Relaxed structures: P63cm GdInO3(10-10) on I41/amd HfSiO4(100)

1 cell of GdInO3(10-10) on 2 of HfSiO4(100), with [1-210] along [010]; the film is strained by +3.7% and −3.0% in the plane and +0.1% along its normal. The learned potential PET-MAD placed the film on the substrate, for up to three pairs of terminations. DFT then relaxed up to 6 Å on each side of the interface, with the rest of the substrate held and the rest of the film rigid, and the same atoms of each slab alone.

The interface (24 Gd, 24 Hf, 24 In, 168 O and 24 Si atoms), relaxed in r2SCAN+rVV10:
264
Lattice="0 6.557 0 -11.925 0 0 0 0 53.76" pbc="T T F"
O -6.214 0.001 6.834
O -0.252 0.001 6.834
O -7.203 3.277 6.834
O -1.241 3.277 6.834
O -8.563 1.182 7.887
O -2.6 1.182 7.887
O -10.816 2.094 7.885
O -4.853 2.094 7.885
Si -5.999 3.277 7.89
Si -0.037 3.277 7.89
O -10.817 4.462 7.885
O -4.854 4.462 7.885
O -8.564 5.371 7.885
O -2.601 5.371 7.885
Si -7.418 6.555 7.891
Si -1.455 6.555 7.891
Hf -8.875 3.277 8.068
Hf -2.912 3.277 8.068
Hf -10.506 6.556 8.067
Hf -4.543 6.556 8.067
O -6.978 3.279 9.239
O -1.015 3.279 9.239
O -6.438 6.555 9.239
O -0.475 6.555 9.239
O -9.338 3.279 10.086
O -3.375 3.279 10.086
O -10.043 6.555 10.087
O -4.08 6.555 10.087
Hf -5.984 0 11.29
Hf -0.022 0 11.29
O -7.882 1.214 11.302
O -1.919 1.214 11.302
O -11.498 2.063 11.303
O -5.535 2.063 11.303
Si -10.425 3.277 11.299
Hf -7.432 3.279 11.29
Si -4.463 3.277 11.299
Hf -1.469 3.279 11.29
O -11.497 4.492 11.303
O -5.534 4.492 11.303
O -7.881 5.342 11.302
O -1.919 5.342 11.302
Si -8.953 6.556 11.299
Si -2.991 6.556 11.299
O -10.021 0 12.514
O -4.058 0 12.514
O -9.358 3.279 12.514
O -3.395 3.279 12.514
O -6.376 0 13.366
O -0.414 0 13.366
O -7.039 3.279 13.366
O -1.077 3.279 13.366
Hf -10.434 0 14.579
Si -7.453 0 14.579
Hf -4.472 0 14.579
Si -1.491 0 14.579
O -8.53 1.213 14.579
O -2.567 1.213 14.579
O -10.848 2.065 14.579
O -4.886 2.065 14.579
Hf -8.944 3.279 14.579
Si -5.963 3.279 14.579
Hf -2.981 3.279 14.579
Si 0 3.279 14.579
O -10.848 4.492 14.579
O -4.886 4.492 14.579
O -8.53 5.344 14.579
O -2.567 5.344 14.579
O -6.376 0 15.793
O -0.414 0 15.793
O -7.039 3.279 15.793
O -1.077 3.279 15.793
O -10.021 0 16.645
O -4.058 0 16.645
O -9.358 3.279 16.645
O -3.395 3.279 16.645
Si -8.944 0 17.858
Hf -5.963 0 17.858
Si -2.981 0 17.858
Hf 0 0 17.858
O -7.867 1.213 17.858
O -1.904 1.213 17.858
O -11.511 2.065 17.858
O -5.549 2.065 17.858
Si -10.434 3.279 17.858
Hf -7.453 3.279 17.858
Si -4.472 3.279 17.858
Hf -1.491 3.279 17.858
O -11.511 4.492 17.858
O -5.549 4.492 17.858
O -7.867 5.344 17.858
O -1.904 5.344 17.858
O -10.021 0 19.071
O -4.058 0 19.071
O -9.358 3.279 19.071
O -3.395 3.279 19.071
O -6.376 0 19.923
O -0.414 0 19.923
O -7.039 3.279 19.923
O -1.077 3.279 19.923
Hf -4.476 0.004 21.145
Si -1.485 0.001 21.149
O -8.523 1.211 21.145
O -2.571 1.208 21.139
O -10.846 2.064 21.127
O -4.892 2.067 21.122
Si -11.919 3.277 21.136
Hf -8.917 3.278 21.131
Hf -2.97 3.277 21.104
O -10.848 4.493 21.125
O -4.893 4.5 21.121
Hf -10.445 6.556 21.132
Si -7.441 0.003 21.152
Si -5.97 3.283 21.154
O -8.523 5.35 21.156
O -2.568 5.349 21.155
O -6.378 0.007 22.379
O -0.419 -0.001 22.363
O -7.013 3.281 22.386
O -1.061 3.256 22.353
O -3.42 3.296 23.116
O -10.045 0.03 23.21
O -9.361 3.279 23.166
O -4.089 0.05 23.265
Si -8.937 0.057 24.348
O -1.867 1.219 24.335
Si -10.444 3.333 24.335
Si -4.468 3.328 24.315
O -11.534 4.513 24.273
Si -2.975 0.053 24.429
O -7.842 1.242 24.387
Hf -1.503 3.252 24.438
O -5.542 4.527 24.428
O -1.947 5.338 24.439
Hf -5.942 0.006 24.499
O -11.489 2.072 24.542
O -7.873 5.393 24.487
Hf -0.028 6.519 24.505
O -5.503 2.088 24.56
Hf -7.518 3.309 24.576
O -3.417 3.255 25.541
O -9.495 3.323 25.629
O -9.871 0.082 25.695
O -3.828 0.007 25.795
O -0.996 3.471 26.449
O -7.104 3.265 26.507
O -0.493 6.502 26.494
O -6.308 0.17 26.566
In -2.351 5.063 26.916
Gd -11.108 2.201 27.025
Gd -5.087 2.39 27.091
In -8.255 6.505 27.114
O -3.896 4.155 27.927
O -9.26 1.347 28.173
In -8.244 3.267 28.515
O -10.338 3.807 28.485
O -4.217 1.047 28.657
O -7.873 5.411 28.821
Gd -5.437 5.526 28.802
Gd -11.434 5.715 28.839
In -2.226 1.347 28.862
O -0.224 1.54 28.895
O -6.195 3.216 28.931
O -1.828 5.814 28.878
In -8.293 0.258 30.503
O -6.222 0.384 30.524
O -10.352 0.05 30.583
O -8.627 2.42 30.624
Gd -5.07 2.4 30.641
Gd -10.955 2.473 30.609
O -2.651 2.472 30.612
O -0.249 4.437 30.565
In -2.336 4.611 30.568
O -4.375 4.782 30.667
O -0.259 1.411 32.267
O -6.226 3.442 32.266
In -2.322 1.344 32.413
In -8.286 3.527 32.415
Gd -11.454 5.729 32.415
O -7.968 5.681 32.412
Gd -5.494 5.72 32.415
O -2.002 5.751 32.415
O -4.375 1.277 32.572
O -10.334 3.655 32.57
O -10.334 0.378 34.085
O -4.375 4.554 34.086
In -8.286 0.249 34.239
Gd -11.455 2.45 34.242
O -7.965 2.402 34.243
Gd -5.494 2.442 34.24
O -2.002 2.472 34.241
In -2.322 4.623 34.242
O -6.226 0.162 34.388
O -0.259 4.69 34.389
O -0.267 1.153 36.068
In -2.327 1.348 36.067
O -4.371 1.553 36.069
O -10.341 3.378 36.067
In -8.289 3.528 36.066
O -6.222 3.7 36.067
Gd -11.044 5.732 36.068
O -8.661 5.692 36.066
Gd -5.079 5.726 36.067
O -2.696 5.762 36.068
O -6.226 0.163 37.745
O -0.259 4.689 37.746
In -8.286 0.248 37.894
O -7.968 2.402 37.892
Gd -5.494 2.442 37.894
Gd -11.454 2.45 37.894
O -2.002 2.472 37.894
In -2.322 4.623 37.892
O -10.334 0.377 38.049
O -4.375 4.555 38.051
O -4.375 1.276 39.565
O -10.334 3.656 39.565
In -2.322 1.345 39.722
In -8.286 3.527 39.718
Gd -11.455 5.729 39.721
O -7.965 5.681 39.722
Gd -5.494 5.72 39.719
O -2.002 5.751 39.72
O -0.259 1.412 39.869
O -6.226 3.441 39.867
O -10.341 0.1 41.546
In -8.289 0.25 41.546
O -6.222 0.421 41.547
O -8.661 2.413 41.546
Gd -5.079 2.448 41.546
Gd -11.044 2.454 41.547
O -2.696 2.484 41.547
O -0.267 4.431 41.547
In -2.327 4.627 41.546
O -4.371 4.832 41.548
O -0.259 1.43 43.204
O -6.221 3.466 43.199
In -2.315 1.341 43.337
In -8.278 3.55 43.336
Gd -11.468 5.735 43.303
Gd -5.506 5.716 43.307
O -7.969 5.704 43.367
O -2 5.745 43.362
O -4.363 1.264 43.506
O -10.326 3.636 43.504
O -10.347 0.391 44.95
O -4.383 4.502 44.952
In -8.266 0.336 45.167
O -7.916 2.437 45.155
Gd -5.469 2.434 45.24
Gd -11.432 2.46 45.242
O -1.954 2.46 45.155
In -2.302 4.559 45.163
O -6.189 0.194 45.267
O -0.225 4.702 45.263
Gd -4.983 5.694 46.728
Gd -10.949 5.756 46.728
In -2.299 1.075 46.809
In -8.262 3.821 46.813
O -4.292 1.363 46.889
O -10.255 3.531 46.89
O -2.744 5.566 46.931
O -8.712 5.886 46.934
O -0.296 1.008 46.985
O -6.258 3.889 46.987

The strained slab of P63cm GdInO3(10-10) alone (24 Gd, 24 In and 72 O atoms), relaxed in r2SCAN+rVV10:
120
Lattice="0 6.557 0 -11.925 0 0 0 0 33.6" pbc="T T F"
O -6.32 0.297 6.671
O -0.357 4.64 6.672
O -10.313 0.549 6.942
In -8.313 0.519 6.935
O -1.937 2.347 6.856
O -7.903 2.589 6.858
O -4.35 4.387 6.942
In -2.349 4.417 6.935
Gd -11.556 2.479 6.996
Gd -5.596 2.459 6.994
O -4.435 1.289 8.478
O -10.398 3.649 8.482
Gd -5.497 5.743 8.533
Gd -11.459 5.752 8.535
In -2.364 1.315 8.612
In -8.328 3.621 8.615
O -8.024 5.733 8.637
O -2.062 5.76 8.637
O -0.273 1.418 8.823
O -6.237 3.522 8.82
O -10.334 0.107 10.445
O -6.24 0.461 10.427
O -8.655 2.46 10.436
O -2.684 2.472 10.435
O -0.279 4.477 10.428
O -4.372 4.83 10.448
In -8.297 0.291 10.46
Gd -11.042 2.47 10.485
Gd -5.075 2.47 10.48
In -2.334 4.643 10.46
O -0.272 1.437 12.125
O -6.239 3.468 12.124
In -2.336 1.371 12.271
In -8.299 3.553 12.273
O -7.981 5.708 12.27
Gd -5.507 5.747 12.273
Gd -11.467 5.755 12.273
O -2.015 5.777 12.273
O -4.388 1.304 12.43
O -10.348 3.682 12.428
O -10.348 0.404 13.943
O -4.389 4.581 13.944
In -8.299 0.275 14.097
O -7.979 2.429 14.101
Gd -11.468 2.477 14.1
Gd -5.507 2.468 14.098
O -2.015 2.499 14.099
In -2.336 4.65 14.1
O -6.239 0.189 14.246
O -0.272 4.717 14.247
O -0.281 1.18 15.926
In -2.34 1.375 15.925
O -4.384 1.58 15.927
O -10.354 3.405 15.925
In -8.302 3.555 15.924
O -6.235 3.726 15.925
O -8.674 5.718 15.924
Gd -11.057 5.759 15.926
Gd -5.092 5.753 15.925
O -2.709 5.789 15.926
O -6.239 0.19 17.603
O -0.272 4.716 17.604
O -7.981 2.429 17.749
In -8.299 0.275 17.752
Gd -11.467 2.477 17.752
Gd -5.507 2.468 17.752
O -2.015 2.499 17.752
In -2.336 4.649 17.75
O -10.348 0.404 17.907
O -4.388 4.582 17.909
O -4.389 1.302 19.423
O -10.348 3.683 19.423
In -2.336 1.371 19.579
In -8.299 3.554 19.576
O -7.979 5.707 19.58
Gd -5.507 5.747 19.577
Gd -11.468 5.755 19.579
O -2.015 5.777 19.578
O -0.272 1.438 19.727
O -6.239 3.467 19.725
O -10.354 0.126 21.404
In -8.302 0.276 21.404
O -6.235 0.448 21.404
O -8.674 2.44 21.404
Gd -11.057 2.48 21.405
Gd -5.092 2.475 21.404
O -2.709 2.51 21.405
O -0.281 4.458 21.405
In -2.34 4.653 21.404
O -4.384 4.858 21.406
O -0.272 1.457 23.062
O -6.234 3.492 23.057
In -2.328 1.367 23.195
In -8.291 3.577 23.194
O -7.983 5.731 23.225
Gd -5.519 5.742 23.165
Gd -11.482 5.761 23.161
O -2.014 5.772 23.22
O -4.377 1.29 23.364
O -10.339 3.663 23.361
O -10.36 0.418 24.808
O -4.396 4.529 24.81
In -8.279 0.363 25.025
O -7.929 2.464 25.013
O -1.967 2.487 25.012
In -2.315 4.586 25.021
O -6.202 0.221 25.125
Gd -11.446 2.487 25.1
Gd -5.482 2.46 25.098
O -0.239 4.728 25.121
Gd -4.996 5.721 26.586
Gd -10.963 5.783 26.586
In -2.312 1.102 26.667
O -4.305 1.389 26.747
O -10.268 3.557 26.748
In -8.275 3.847 26.671
O -0.309 1.035 26.843
O -6.272 3.916 26.845
O -2.757 5.593 26.789
O -8.725 5.913 26.792

The interface (24 Gd, 24 Hf, 24 In, 168 O and 24 Si atoms), relaxed in r2SCAN+rVV10:
264
Lattice="0 6.557 0 -11.925 0 0 0 0 53.76" pbc="T T F"
O -6.214 0.001 6.68
O -0.252 0.001 6.68
O -7.203 3.277 6.68
O -1.241 3.277 6.68
O -8.563 1.182 7.733
O -2.6 1.182 7.733
O -10.816 2.094 7.731
O -4.853 2.094 7.731
Si -5.999 3.277 7.736
Si -0.037 3.277 7.736
O -10.817 4.462 7.731
O -4.854 4.462 7.731
O -8.564 5.371 7.731
O -2.601 5.371 7.731
Si -7.418 6.555 7.737
Si -1.455 6.555 7.737
Hf -8.875 3.277 7.914
Hf -2.912 3.277 7.914
Hf -10.506 6.556 7.913
Hf -4.543 6.556 7.913
O -6.978 3.279 9.085
O -1.015 3.279 9.085
O -6.438 6.555 9.085
O -0.475 6.555 9.085
O -9.338 3.279 9.932
O -3.375 3.279 9.932
O -10.043 6.555 9.933
O -4.08 6.555 9.933
Hf -5.984 0 11.136
Hf -0.022 0 11.136
O -7.882 1.214 11.148
O -1.919 1.214 11.148
O -11.498 2.063 11.149
O -5.535 2.063 11.149
Si -10.425 3.277 11.146
Hf -7.432 3.279 11.136
Si -4.463 3.277 11.146
Hf -1.469 3.279 11.136
O -11.497 4.492 11.149
O -5.534 4.492 11.149
O -7.881 5.342 11.148
O -1.919 5.342 11.148
Si -8.953 6.556 11.145
Si -2.991 6.556 11.145
O -10.021 0 12.36
O -4.058 0 12.36
O -9.358 3.279 12.36
O -3.395 3.279 12.36
O -6.376 0 13.212
O -0.414 0 13.212
O -7.039 3.279 13.212
O -1.077 3.279 13.212
Hf -10.434 0 14.425
Si -7.453 0 14.425
Hf -4.472 0 14.425
Si -1.491 0 14.425
O -8.53 1.213 14.425
O -2.567 1.213 14.425
O -10.848 2.065 14.425
O -4.886 2.065 14.425
Hf -8.944 3.279 14.425
Si -5.963 3.279 14.425
Hf -2.981 3.279 14.425
Si 0 3.279 14.425
O -10.848 4.492 14.425
O -4.886 4.492 14.425
O -8.53 5.344 14.425
O -2.567 5.344 14.425
O -6.376 0 15.639
O -0.414 0 15.639
O -7.039 3.279 15.639
O -1.077 3.279 15.639
O -10.021 0 16.491
O -4.058 0 16.491
O -9.358 3.279 16.491
O -3.395 3.279 16.491
Si -8.944 0 17.704
Hf -5.963 0 17.704
Si -2.981 0 17.704
Hf 0 0 17.704
O -7.867 1.213 17.704
O -1.904 1.213 17.704
O -11.511 2.065 17.704
O -5.549 2.065 17.704
Si -10.434 3.279 17.704
Hf -7.453 3.279 17.704
Si -4.472 3.279 17.704
Hf -1.491 3.279 17.704
O -11.511 4.492 17.704
O -5.549 4.492 17.704
O -7.867 5.344 17.704
O -1.904 5.344 17.704
O -10.021 0 18.917
O -4.058 0 18.917
O -9.358 3.279 18.917
O -3.395 3.279 18.917
O -6.376 0 19.769
O -0.414 0 19.769
O -7.039 3.279 19.769
O -1.077 3.279 19.769
O -8.537 5.34 20.93
Si -7.479 6.556 20.942
O -8.527 1.223 20.968
O -2.575 1.201 20.974
O -10.858 2.061 21.012
O -4.916 2.054 21.027
Hf -8.968 3.283 21.008
Si -5.988 3.279 21.002
Hf -2.958 3.273 20.984
Si -0.021 3.271 21.016
O -10.863 4.482 20.985
O -4.901 4.487 20.99
O -2.57 5.343 20.962
Hf -10.453 6.548 20.973
Hf -4.46 6.546 20.959
Si -1.488 6.551 20.995
O -7.089 3.311 22.208
O -1.085 3.263 22.226
O -6.408 6.52 22.17
O -0.451 6.528 22.238
O -3.379 3.312 23.014
O -9.941 6.492 22.964
O -9.389 3.362 23.125
O -4.059 6.502 23.051
Hf -5.964 0.009 24.126
O -5.618 2.067 24.113
Si -4.539 3.28 24.1
O -5.589 4.505 24.134
Si -8.954 0.005 24.218
O -7.877 1.212 24.217
O -1.99 1.163 24.25
O -11.477 2.047 24.338
O -11.627 4.478 24.334
Si -3.115 0.003 24.379
Si -10.462 3.334 24.361
Hf -7.49 3.254 24.35
Hf -0.071 6.549 24.363
Hf -1.525 3.174 24.461
O -7.813 5.407 24.542
O -2.062 5.314 24.635
O -10.081 6.414 25.346
O -3.629 3.149 25.429
O -4.296 0.074 25.506
O -9.402 3.372 25.592
O -6.814 3.394 26.344
O -0.48 0.264 26.383
O -1.226 3.133 26.422
In -4.928 2.997 27.031
O -8.383 0.869 27.089
In -10.473 0.992 27.08
Gd -8.281 5.146 27.138
Gd -1.846 5.178 27.133
O -3.838 4.377 27.998
O -10.216 5.763 28.082
O -2.659 0.095 28.722
O -5.146 1.75 28.694
Gd -1.496 2 28.743
O -6.74 5.872 28.731
Gd -7.5 1.755 28.838
O -11.107 1.978 28.826
In -4.695 6.134 28.78
O -8.639 3.698 28.877
O -0.861 4.283 28.928
In -10.726 4.062 29.011
O -8.606 0.798 30.489
O -2.652 2.848 30.468
In -10.674 0.703 30.583
In -4.688 2.951 30.579
O -0.801 0.701 30.707
Gd -7.858 5.085 30.668
O -4.394 5.129 30.678
Gd -1.971 5.17 30.668
O -6.703 3.027 30.812
O -10.332 5.16 30.788
O -0.8 3.948 32.319
O -6.759 6.329 32.319
Gd -7.879 1.844 32.475
O -4.39 1.796 32.476
Gd -1.918 1.836 32.473
O -10.351 1.867 32.474
In -10.672 4.017 32.475
In -4.71 6.2 32.472
O -8.609 4.085 32.623
O -2.651 6.113 32.621
O -8.617 0.547 34.301
In -10.676 0.742 34.3
O -0.795 0.948 34.302
O -6.765 2.772 34.3
In -4.713 2.922 34.3
O -2.646 3.094 34.3
Gd -7.469 5.126 34.301
O -5.086 5.086 34.3
Gd -1.504 5.121 34.3
O -11.045 5.156 34.301
O -8.608 4.083 35.98
O -2.651 6.114 35.979
Gd -7.879 1.845 36.128
O -4.392 1.797 36.125
Gd -1.918 1.836 36.127
O -10.352 1.866 36.127
In -10.672 4.017 36.126
In -4.71 6.199 36.127
O -0.799 3.95 36.285
O -6.759 6.328 36.283
O -0.8 0.67 37.798
O -6.759 3.05 37.798
In -10.672 0.739 37.955
In -4.71 2.921 37.952
O -10.351 5.145 37.953
Gd -7.879 5.123 37.955
O -4.39 5.075 37.956
Gd -1.918 5.114 37.953
O -8.609 0.806 38.102
O -2.651 2.835 38.101
Gd -7.469 1.848 39.78
O -5.086 1.807 39.779
Gd -1.504 1.842 39.78
O -11.045 1.878 39.781
O -8.617 3.826 39.781
In -10.676 4.021 39.78
O -0.795 4.226 39.782
O -6.765 6.051 39.78
In -4.713 6.201 39.779
O -2.646 6.372 39.78
O -8.608 0.805 41.459
O -2.651 2.836 41.458
In -10.672 0.738 41.605
In -4.71 2.921 41.607
O -10.352 5.145 41.607
Gd -7.879 5.123 41.607
O -4.392 5.075 41.604
Gd -1.918 5.114 41.607
O -0.799 0.671 41.764
O -6.759 3.05 41.762
O -0.796 3.932 43.235
O -6.756 6.304 43.238
Gd -7.877 1.839 43.356
O -4.41 1.813 43.427
Gd -1.917 1.839 43.36
O -10.364 1.859 43.42
In -10.681 4.008 43.396
In -4.717 6.217 43.395
O -8.619 4.095 43.571
O -2.654 6.139 43.566
O -8.594 0.516 45.119
O -2.632 3.165 45.124
In -10.688 0.679 45.22
O -0.83 0.915 45.209
O -6.795 2.762 45.208
In -4.726 2.997 45.225
O -11.064 5.135 45.212
O -5.1 5.099 45.216
Gd -7.484 5.106 45.303
Gd -1.521 5.131 45.304
Gd -7.951 1.772 46.794
Gd -1.986 1.906 46.797
In -10.643 3.747 46.868
O -8.641 4.002 46.92
O -2.677 6.234 46.921
In -4.679 6.488 46.871
O -10.219 1.68 46.989
O -4.254 1.997 46.993
O -0.714 3.691 47.101
O -6.676 6.548 47.101

The strained slab of P63cm GdInO3(10-10) alone (24 Gd, 24 In and 72 O atoms), relaxed in r2SCAN+rVV10:
120
Lattice="0 6.557 0 -11.925 0 0 0 0 33.6" pbc="T T F"
O -0.685 0.427 6.674
O -6.649 3.209 6.676
O -8.619 0.726 6.842
O -2.657 2.911 6.841
O -10.221 4.97 6.824
O -4.259 5.222 6.819
In -10.619 0.48 6.908
In -4.657 3.156 6.907
Gd -1.96 5.162 6.948
Gd -7.922 5.031 6.952
Gd -7.46 1.805 8.489
Gd -1.497 1.831 8.486
O -11.021 1.835 8.595
O -5.058 1.799 8.594
In -10.669 3.949 8.584
O -0.811 4.175 8.572
O -6.775 6.018 8.576
In -4.709 6.243 8.58
O -8.578 3.787 8.66
O -2.617 6.409 8.654
O -8.609 0.793 10.242
O -2.644 2.841 10.243
In -10.663 0.714 10.421
In -4.7 2.913 10.422
O -10.36 5.104 10.403
O -4.405 5.082 10.396
Gd -1.897 5.095 10.444
Gd -7.857 5.099 10.45
O -0.773 0.629 10.572
O -6.733 3.007 10.573
O -0.783 3.928 12.079
O -6.742 6.308 12.079
O -10.335 1.846 12.234
Gd -7.863 1.824 12.235
O -4.373 1.776 12.236
Gd -1.901 1.815 12.233
In -10.655 3.997 12.236
In -4.694 6.179 12.232
O -8.592 4.064 12.383
O -2.634 6.093 12.381
O -8.6 0.527 14.061
In -10.66 0.722 14.06
O -0.779 0.927 14.062
O -6.749 2.752 14.06
In -4.697 2.902 14.06
O -2.63 3.074 14.06
O -11.028 5.136 14.061
Gd -7.452 5.106 14.061
O -5.069 5.066 14.06
Gd -1.487 5.1 14.06
O -8.592 4.063 15.74
O -2.634 6.094 15.739
O -10.335 1.846 15.887
Gd -7.862 1.824 15.888
O -4.376 1.776 15.885
Gd -1.902 1.815 15.887
In -10.655 3.996 15.886
In -4.694 6.179 15.887
O -0.783 3.929 16.044
O -6.742 6.308 16.043
O -0.783 0.65 17.558
O -6.742 3.03 17.558
In -10.655 0.718 17.715
In -4.694 2.901 17.711
O -10.335 5.125 17.713
Gd -7.863 5.102 17.714
O -4.373 5.054 17.716
Gd -1.901 5.094 17.713
O -8.592 0.786 17.862
O -2.634 2.814 17.861
Gd -7.452 1.827 19.54
O -5.069 1.787 19.539
Gd -1.487 1.822 19.54
O -11.028 1.857 19.54
O -8.6 3.805 19.541
In -10.66 4 19.54
O -0.779 4.206 19.542
O -6.749 6.03 19.54
In -4.697 6.18 19.539
O -2.63 6.352 19.54
O -8.592 0.784 21.219
O -2.634 2.815 21.218
In -10.655 0.718 21.365
In -4.694 2.9 21.367
O -10.335 5.125 21.367
Gd -7.862 5.103 21.367
O -4.376 5.055 21.364
Gd -1.902 5.094 21.367
O -0.783 0.651 21.524
O -6.742 3.029 21.522
O -0.78 3.912 22.995
O -6.739 6.283 22.998
Gd -7.86 1.819 23.116
Gd -1.901 1.819 23.12
O -10.347 1.839 23.18
O -4.394 1.792 23.187
In -10.665 3.988 23.156
In -4.7 6.196 23.155
O -8.602 4.075 23.331
O -2.638 6.118 23.325
O -8.577 0.495 24.879
O -2.616 3.145 24.884
In -10.671 0.658 24.98
O -0.814 0.895 24.969
O -6.778 2.742 24.968
In -4.71 2.976 24.985
O -11.047 5.115 24.972
O -5.084 5.079 24.976
Gd -7.468 5.086 25.063
Gd -1.505 5.111 25.064
Gd -7.934 1.751 26.554
Gd -1.969 1.886 26.557
In -10.627 3.726 26.628
In -4.663 6.467 26.631
O -10.203 1.66 26.749
O -8.624 3.981 26.68
O -2.66 6.214 26.681
O -4.238 1.976 26.753
O -0.697 3.67 26.861
O -6.659 6.528 26.861
